Relaxed point defects in Nb2BN (Cmcm)

Each is one defect in a periodic cell, named by the atoms that it adds and removes. Nearby atoms may have rearranged, and its site needn't be the most stable one. Unless it was free, the lattice is the bulk crystal's, which may come from another functional.

One N vacancy (B18N17Nb36), relaxed in r2SCAN:
71
Lattice="0 0 9.3465 -9.4983 0 0 4.7491 -8.955 0" pbc="T T T"
Nb -4.749 -7.632 0.779
Nb -1.585 -7.643 0.779
Nb 1.585 -7.643 0.779
N -1.582 -5.45 0.779
N 1.582 -5.45 0.779
Nb -4.749 -3.501 0.779
Nb -1.599 -3.225 0.779
Nb 1.599 -3.225 0.779
B -7.913 -0.481 0.779
B -1.585 -0.481 0.779
B -4.749 -0.44 0.779
B -3.162 -8.464 2.336
B 0 -8.465 2.331
B 3.162 -8.464 2.336
Nb 0 -5.7 2.321
N -6.342 -3.488 2.343
N -3.157 -3.488 2.343
N 0 -3.476 2.327
Nb -6.33 -1.317 2.331
Nb -3.168 -1.317 2.331
Nb 0 -1.299 2.333
Nb -6.359 -5.692 2.36
Nb -3.139 -5.692 2.36
Nb -4.749 -7.642 3.889
Nb -1.582 -7.648 3.892
Nb 1.582 -7.648 3.892
N -4.749 -5.451 3.891
N -1.567 -5.457 3.909
N 1.567 -5.457 3.909
Nb -4.749 -3.225 3.872
Nb -1.571 -3.247 3.906
Nb 1.571 -3.247 3.906
B -7.914 -0.486 3.891
B -4.749 -0.493 3.887
B -1.584 -0.486 3.891
B -3.168 -8.465 5.452
B 0 -8.461 5.452
B 3.168 -8.465 5.452
Nb -6.312 -5.698 5.452
Nb -3.186 -5.698 5.452
Nb 0 -5.739 5.452
N -6.318 -3.474 5.452
N -3.18 -3.474 5.452
N 0 -3.485 5.452
Nb -6.335 -1.298 5.452
Nb -3.163 -1.298 5.452
Nb 0 -1.296 5.452
Nb -4.749 -7.642 7.015
Nb -1.582 -7.648 7.013
Nb 1.582 -7.648 7.013
N -4.749 -5.451 7.013
N -1.567 -5.457 6.996
N 1.567 -5.457 6.996
Nb -4.749 -3.225 7.032
Nb -1.571 -3.247 6.998
Nb 1.571 -3.247 6.998
B -7.914 -0.486 7.013
B -4.749 -0.493 7.017
B -1.584 -0.486 7.013
Nb -6.359 -5.692 8.544
Nb -3.139 -5.692 8.544
B -3.162 -8.464 8.568
B 0 -8.465 8.574
B 3.162 -8.464 8.568
Nb 0 -5.7 8.584
N -6.342 -3.488 8.561
N -3.157 -3.488 8.561
N 0 -3.476 8.578
Nb -6.33 -1.317 8.574
Nb -3.168 -1.317 8.574
Nb 0 -1.299 8.572
